Relaxed surfaces of Tl4Al3Ge3O12F (P-43n)

Miller indices refer to the conventional cell with roughly a = 9.4 Å. A slab's termination, or an adsorbate's site, needn't be the most stable one. Unless it was free, the lattice is the bulk crystal's, which may come from another functional.

A (110) slab (12 Al, 4 F, 12 Ge, 48 O and 16 Tl atoms), relaxed in r2SCAN with the first 34 atoms held:
92
Lattice="9.4288 0 0 0 13.3344 0 0 0 27.7427" pbc="T T F"
Tl 1.507 0 11.74
Tl 6.221 6.667 11.74
O 3.321 2.64 11.823
O 8.036 4.027 11.823
O 8.03 9.312 11.818
O 3.316 10.69 11.818
O 4.296 0.004 11.897
O 9.011 6.663 11.897
Ge 4.714 1.667 12.205
Ge 0 5 12.205
Al 0 8.334 12.205
Al 4.714 11.668 12.205
F 0 0 13.871
O 5.133 1.974 13.867
Tl 7.922 2.131 13.871
Tl 3.207 4.536 13.871
O 0.418 4.693 13.867
F 4.714 6.667 13.871
O 0.418 8.641 13.875
Tl 3.207 8.798 13.871
Tl 7.922 11.203 13.871
O 5.133 11.36 13.875
Al 4.714 1.667 15.538
Al 0 5 15.538
Ge 0 8.334 15.538
Ge 4.714 11.668 15.538
O 9.011 6.671 15.845
O 4.296 13.33 15.845
O 3.316 2.644 15.924
O 8.03 4.023 15.924
O 8.036 9.307 15.92
O 3.321 10.694 15.92
Tl 1.507 0 16.003
Tl 6.221 6.667 16.003
O 4.559 9.302 7.181
Tl 3.59 2.654 7.334
Tl 2.899 10.444 7.344
O 0.984 11.066 7.364
F 3.833 12.275 8.263
Ge 4.934 5.058 8.546
Al 4.695 8.49 8.765
Al 0.151 11.538 8.826
O 9.233 13.321 8.807
O 4.382 6.765 8.937
O 3.367 4.178 9.249
O 8.034 10.835 9.243
Tl 5.972 13.025 9.17
Ge 9.388 1.581 9.311
O 8.048 2.596 9.324
Tl 1.804 6.634 9.277
O 3.158 9.226 9.366
O 1.518 2.184 9.601
O 6.076 8.823 9.789
O 6.059 4.712 9.935
O 1.211 11.256 10.196
Al 2.456 3.435 10.523
Ge 7.111 10.031 10.486
Al 6.998 3.403 10.555
Ge 2.28 9.969 10.66
O 6.091 2.056 11.214
O 1.394 4.617 11.227
O 6.12 11.31 11.205
O 1.465 8.6 11.328
O 6.179 1.933 16.414
O 1.406 4.642 16.538
O 1.376 8.723 16.529
O 6.108 11.284 16.515
Ge 6.995 3.302 17.083
Al 2.284 10.071 17.188
Al 7.17 10.102 17.22
Ge 2.396 3.363 17.257
O 5.926 4.589 17.547
O 1.344 11.379 17.808
O 1.362 2.156 17.954
O 6.232 8.852 18.141
O 7.873 2.559 18.377
Ge 4.674 8.248 18.432
O 3.334 9.263 18.418
O 3.319 4.168 18.5
O 8.082 10.845 18.493
Tl 6.519 13.302 18.466
Tl 1.257 6.358 18.573
O 9.096 0.097 18.806
Al 4.865 4.871 18.917
O 4.518 6.654 18.935
Al 9.409 1.823 18.977
Ge 0.22 11.725 19.196
F 8.548 5.608 19.479
Tl 7.613 3.777 20.399
O 5.699 4.399 20.379
Tl 8.304 9.321 20.409
O 9.274 2.634 20.562

A (111) slab (12 Al, 4 F, 12 Ge, 48 O and 16 Tl atoms), relaxed in r2SCAN with the first 34 atoms held:
92
Lattice="13.3344 0 0 6.6672 11.5479 0 0 0 24.8061" pbc="T T F"
Tl 6.667 3.849 10.68
F 13.334 7.699 10.792
O 4.023 0.043 11.03
O 9.307 0.046 11.037
O 2.053 3.465 11.037
O 11.286 3.462 11.03
O 4.693 8.042 11.03
O 8.641 8.038 11.037
O 6.671 0.798 11.66
O 4.023 5.371 11.66
O 9.307 5.378 11.66
Al 5 0.962 12.153
Ge 8.334 0.962 12.153
O 4.614 2.669 12.162
O 8.716 2.662 12.162
Ge 3.334 3.849 12.153
Al 10.001 3.849 12.153
O 6.671 6.217 12.162
Al 5 6.736 12.153
Ge 8.334 6.736 12.153
Tl 13.334 2.461 12.644
Tl 8.798 10.317 12.644
Tl 17.87 10.317 12.644
Tl 13.334 7.699 13.402
F 0 0 13.514
O 4.693 0.339 13.759
O 8.641 0.344 13.752
O 2.644 3.892 13.752
O 10.694 3.895 13.759
O 4.614 7.314 13.759
O 8.716 7.312 13.752
O 13.33 4.648 14.382
O 10.694 9.228 14.382
O 15.979 9.221 14.382
Tl 8.807 2.525 7.218
Tl 4.45 2.658 7.218
Tl 6.744 6.365 7.218
F 6.667 3.849 7.916
Tl 0 0 8.008
O 4.8 0.375 8.389
O 8.502 0.43 8.417
O 2.789 3.97 8.417
O 10.609 3.969 8.389
O 8.711 7.148 8.417
O 4.592 7.203 8.389
O 2.181 1.248 9.102
O 11.163 1.265 9.102
O 13.338 2.98 9.106
O 6.658 9.035 9.102
O 9.246 10.055 9.106
O 17.419 10.062 9.106
Tl 16.163 6.029 9.281
Tl 10.474 6.084 9.281
Tl 13.366 10.983 9.281
Ge 3.396 0.011 9.398
Al 9.929 0.031 9.395
Al 1.73 2.934 9.395
Ge 11.627 2.936 9.398
Ge 4.979 8.602 9.398
Al 8.343 8.583 9.395
F 6.667 3.849 14.543
Ge 11.665 4.842 14.859
Al 15.002 4.804 14.893
O 11.264 6.514 14.888
O 15.395 6.498 14.888
Al 9.994 7.701 14.893
Ge 16.643 7.682 14.859
O 13.344 10.084 14.888
Ge 11.695 10.573 14.859
Al 15.007 10.59 14.893
Tl 8.688 2.605 15.271
Tl 4.579 2.722 15.271
Tl 6.734 6.221 15.271
Tl 0 0 15.991
O 15.395 3.993 16.388
O 11.383 4.123 16.439
O 9.095 7.767 16.388
O 17.407 7.796 16.439
O 11.213 11.177 16.439
O 15.513 11.336 16.388
Al 3.098 0.035 17.187
Al 11.755 2.665 17.187
Al 5.149 8.848 17.187
O 13.384 2.145 17.317
O 8.5 10.432 17.317
O 18.119 10.518 17.317
O 2.78 1.627 17.621
O 10.535 1.594 17.621
O 6.686 8.327 17.621
Ge 14.958 2.991 17.744
Ge 8.445 8.646 17.744
Ge 16.6 11.459 17.744

A (211) slab (18 Al, 6 F, 18 Ge, 72 O and 24 Tl atoms), relaxed in r2SCAN with the first 50 atoms held:
138
Lattice="13.3344 0 0 0 16.3312 0 0 0 25.9407" pbc="T T F"
O 2.64 0.869 11.049
O 10.69 0.869 11.042
O 2.644 9.034 11.042
O 10.694 9.034 11.049
O 0.004 1.37 11.888
O 13.33 9.536 11.888
Tl 0 4.574 11.981
Tl 0 12.739 11.981
Tl 4.536 7.296 12.139
Tl 8.798 7.296 12.139
Tl 4.536 15.461 12.139
Tl 8.798 15.461 12.139
O 4.618 4.092 12.182
O 8.72 4.092 12.189
O 4.614 12.258 12.189
O 8.716 12.258 12.182
Ge 1.667 1.361 12.407
Al 11.668 1.361 12.407
Al 1.667 9.527 12.407
Ge 11.668 9.527 12.407
O 2.049 2.96 12.983
O 11.281 2.967 12.985
O 2.053 11.132 12.985
O 11.286 11.126 12.983
F 6.667 0 13.369
Tl 6.667 2.61 13.369
Al 3.334 4.083 13.369
Ge 10.001 4.083 13.369
O 2.64 5.689 13.415
O 10.69 5.682 13.413
F 6.667 8.166 13.369
Tl 6.667 10.776 13.369
Ge 3.334 12.248 13.369
Al 10.001 12.248 13.369
O 2.644 13.847 13.413
O 10.694 13.854 13.415
O 1.974 0.245 13.709
O 11.36 0.238 13.713
O 1.974 8.404 13.713
O 11.36 8.41 13.709
O 0.004 6.312 14.168
O 13.33 14.478 14.168
Ge 1.667 6.805 14.332
Al 11.668 6.805 14.332
Al 1.667 14.97 14.332
Ge 11.668 14.97 14.332
O 4.027 3.59 14.899
O 9.312 3.59 14.891
O 4.023 11.756 14.891
O 9.307 11.756 14.899
Tl 10.937 4.252 7.418
O 9.511 6.064 7.373
Tl 2.397 12.417 7.418
O 3.823 14.23 7.373
Tl 2.002 3.99 7.943
Tl 11.333 12.155 7.943
O 6.771 6.987 7.992
O 6.563 15.153 7.992
Tl 6.437 1.778 8.089
Tl 6.897 9.943 8.089
O 11.246 1.32 8.307
O 2.089 9.486 8.307
O 1.918 1.623 8.377
O 11.416 9.789 8.377
Ge 8.467 6.736 8.518
Ge 4.867 14.901 8.518
O 4.527 0.238 9.046
Al 5.391 6.946 8.957
O 8.807 8.403 9.046
Al 7.943 15.111 8.957
O 8.663 0.305 9.172
Tl 13.266 1.305 9.204
O 4.671 8.47 9.172
Tl 0.069 9.47 9.204
F 13.317 3.628 9.302
F 0.018 11.793 9.302
Al 3.245 1.348 9.495
Ge 10.013 1.413 9.529
O 4.009 2.955 9.53
O 9.331 3.025 9.525
Al 10.089 9.514 9.495
Ge 3.321 9.579 9.529
O 9.325 11.12 9.53
O 4.004 11.19 9.525
O 4.775 5.604 9.78
O 8.559 13.77 9.78
O 8.305 5.757 9.981
O 5.029 13.923 9.981
O 6.654 3.432 10.324
O 6.681 11.598 10.324
Ge 5.012 4.003 10.486
Al 8.302 4.083 10.487
Al 5.032 12.249 10.487
Ge 8.322 12.168 10.486
Tl 6.698 6.938 15.742
Tl 6.637 15.104 15.742
O 6.626 3.998 15.855
O 6.708 12.163 15.855
O 2.138 6.803 16.008
O 11.217 6.947 15.993
O 11.196 14.969 16.008
O 2.118 15.113 15.993
Tl 1.874 1.787 16.156
Tl 11.18 2.015 16.248
Tl 11.46 9.952 16.156
Tl 2.155 10.181 16.248
Ge 4.953 3.927 16.324
Al 8.34 3.996 16.302
Ge 8.381 12.092 16.324
Al 4.995 12.162 16.302
O 8.676 5.671 16.703
O 4.659 13.836 16.703
F 13.252 3.314 16.821
F 0.083 11.48 16.821
Al 3.494 6.793 17.012
Al 9.84 14.958 17.012
O 4.53 5.455 17.058
O 8.804 13.621 17.058
Ge 10.143 6.484 17.299
Ge 3.192 14.65 17.299
O 8.731 2.694 17.385
O 4.603 10.86 17.385
O 4.572 2.667 17.464
O 8.762 10.832 17.464
O 6.683 0.651 17.671
Al 5.036 1.058 17.744
O 6.652 8.817 17.671
Al 8.298 9.223 17.744
O 9.422 0.068 17.762
O 9.51 8.073 17.817
O 3.912 8.234 17.762
O 3.825 16.238 17.817
Tl 13.265 5.387 18.115
Tl 0.069 13.552 18.115
Ge 8.253 1.303 18.371
O 10.999 5.559 18.435
Ge 5.082 9.469 18.371
O 2.335 13.725 18.435

A (221) slab (24 Al, 8 F, 24 Ge, 96 O and 32 Tl atoms), relaxed in r2SCAN with the first 69 atoms held:
184
Lattice="13.3344 0 0 6.6672 20.0016 0 0 0 27.6031" pbc="T T F"
O 2.64 6.037 11.721
O 10.69 6.033 11.715
Al 3.334 10.001 11.76
Ge 10.001 10.001 11.76
Tl 6.667 14.045 11.914
Tl 2.131 0.802 12.043
Tl 11.203 0.802 12.043
O 13.339 6.931 12.117
O 11.281 8.867 12.09
O 15.383 8.861 12.092
O 11.281 13.772 12.362
O 15.383 13.768 12.356
O 9.312 15.776 12.443
O 17.361 15.783 12.442
F 13.334 2.222 12.546
Al 11.668 7.223 12.546
Ge 15.001 7.223 12.546
Al 8.334 17.224 12.546
Ge 18.335 17.224 12.546
Tl 6.667 8.798 12.61
O 4.693 2.618 12.681
O 8.641 2.615 12.689
O 6.663 16.727 12.696
O 4.027 10.482 13.293
O 9.312 10.477 13.287
Ge 10.001 14.446 13.331
Al 16.668 14.446 13.331
Tl 13.334 18.49 13.486
Tl 4.536 5.246 13.615
Tl 8.798 5.246 13.615
O 6.663 11.376 13.688
O 4.618 13.305 13.664
O 8.72 13.312 13.662
O 8.72 18.217 13.934
O 17.953 18.212 13.928
O 4.023 0.219 14.015
O 9.307 0.226 14.013
Al 5 1.667 14.117
Ge 8.334 1.667 14.117
F 6.667 6.667 14.117
Ge 5 11.668 14.117
Al 8.334 11.668 14.117
Tl 13.334 13.243 14.182
O 6.671 1.17 14.268
O 11.36 7.06 14.261
O 15.308 7.063 14.253
O 10.69 14.922 14.858
O 15.975 14.926 14.864
Ge 10.001 18.89 14.903
Al 16.668 18.89 14.903
Tl 13.334 2.933 15.057
Tl 11.203 9.691 15.186
Tl 15.466 9.691 15.186
O 11.281 17.757 15.233
O 15.383 17.75 15.235
O 13.339 15.821 15.26
O 4.614 2.66 15.505
O 8.716 2.656 15.499
O 2.644 4.664 15.586
O 10.694 4.671 15.584
Ge 11.668 6.112 15.689
Al 15.001 6.112 15.689
F 13.334 11.112 15.689
Al 11.668 16.112 15.689
Ge 15.001 16.112 15.689
O 13.33 5.615 15.839
O 4.693 11.508 15.824
O 8.641 11.505 15.832
Tl 6.667 17.688 15.753
Tl 13.023 0.236 7.149
O 8.429 0.806 7.719
O 4.977 0.935 7.715
O 2.345 2.175 7.781
O 10.965 2.202 7.801
O 13.34 3.735 8.02
Tl 6.536 15.381 8.019
O 4.295 9.691 8.194
O 8.972 9.935 8.247
Al 11.654 3.637 8.331
Ge 1.664 3.582 8.372
Tl 4.485 12.04 8.512
Al 3.514 1.049 8.622
Ge 9.866 1.06 8.634
Tl 6.601 5.721 8.649
Tl 6.641 0.599 8.81
O 8.541 16.727 8.829
O 9.306 19.598 8.833
O 17.541 19.666 8.78
O 18.159 16.691 8.878
Tl 9.477 11.77 8.955
O 2.305 4.886 9.191
O 11.013 4.914 9.193
O 6.679 8.206 9.217
O 6.688 18.914 9.16
O 9.174 7.07 9.343
Ge 4.941 8.619 9.331
Al 8.375 8.677 9.333
O 4.282 6.959 9.353
O 10.693 13.398 9.44
O 15.831 13.638 9.499
Ge 8.316 18.314 9.472
Al 18.392 18.276 9.495
F 7.637 12.658 9.722
Tl 10.617 15.918 9.729
Tl 15.938 16.069 9.707
O 3.832 1.905 10.136
O 9.494 1.871 10.144
Al 3.529 5.695 10.238
Ge 9.819 5.726 10.21
Tl 13.562 9.927 10.239
O 6.659 2.428 10.484
F 13.695 19.404 10.477
O 8.553 4.591 10.64
O 4.797 4.561 10.666
O 13.339 12.556 10.799
O 8.638 9.35 10.933
O 10.826 11.258 10.907
Al 11.61 12.861 10.889
Ge 15.101 12.894 10.853
Ge 5.014 2.858 10.982
Al 8.323 2.867 10.976
O 4.695 9.251 10.97
O 15.757 11.244 10.95
O 8.623 18.299 11.202
O 18.069 18.32 11.22
Tl 13.234 4.431 11.301
F 6.699 15.029 15.725
Al 10.09 3.249 16.382
Ge 3.263 3.256 16.404
Tl 6.681 7.72 16.413
O 17.392 19.325 16.442
O 9.345 19.349 16.453
O 11.356 2.139 16.646
O 1.971 2.154 16.607
Tl 17.985 14.22 16.6
Tl 8.818 14.272 16.68
O 13.353 0.216 16.912
O 11.244 7.059 17.084
O 15.39 7.123 17.084
O 4.125 9.076 17.137
O 9.153 9.045 17.159
Ge 11.682 0.529 17.294
Al 1.684 0.556 17.308
Tl 6.774 1.591 17.306
Al 4.98 10.619 17.288
Ge 8.339 10.604 17.284
O 11.326 15.775 17.376
O 15.319 15.846 17.402
O 6.66 10.217 17.502
O 13.396 13.616 17.578
Tl 13.856 11.425 17.814
O 3.959 3.746 17.968
O 9.364 3.766 17.969
Ge 3.359 7.784 18.014
F 14.364 19.629 18.033
Al 10.043 7.855 18.075
Al 5.031 4.99 18.297
Ge 8.331 5.047 18.29
O 4.629 6.615 18.334
Al 14.648 14.579 18.331
O 8.751 6.65 18.498
O 6.697 4.644 18.552
O 11.825 10.866 18.558
O 9.002 11.543 18.593
O 4.302 11.592 18.585
Ge 12.187 14.873 18.625
Tl 10.675 18.807 18.64
Al 10.605 12.061 18.846
Tl 16.249 18.429 18.782
O 2.322 0.44 18.909
O 11.189 0.44 18.944
Tl 13.087 6.589 19.03
O 10.961 13.674 19.141
Ge 16.106 11.976 19.23
F 13.441 2.86 19.344
O 15.742 13.66 19.329
O 10.939 8.274 19.478
O 16.054 8.303 19.543
Tl 2.241 2.31 20.207
Tl 11.327 2.379 20.191
O 13.383 9.106 20.192
Al 15.018 9.483 20.176
Ge 11.638 9.743 20.246
O 15.682 11.005 20.618
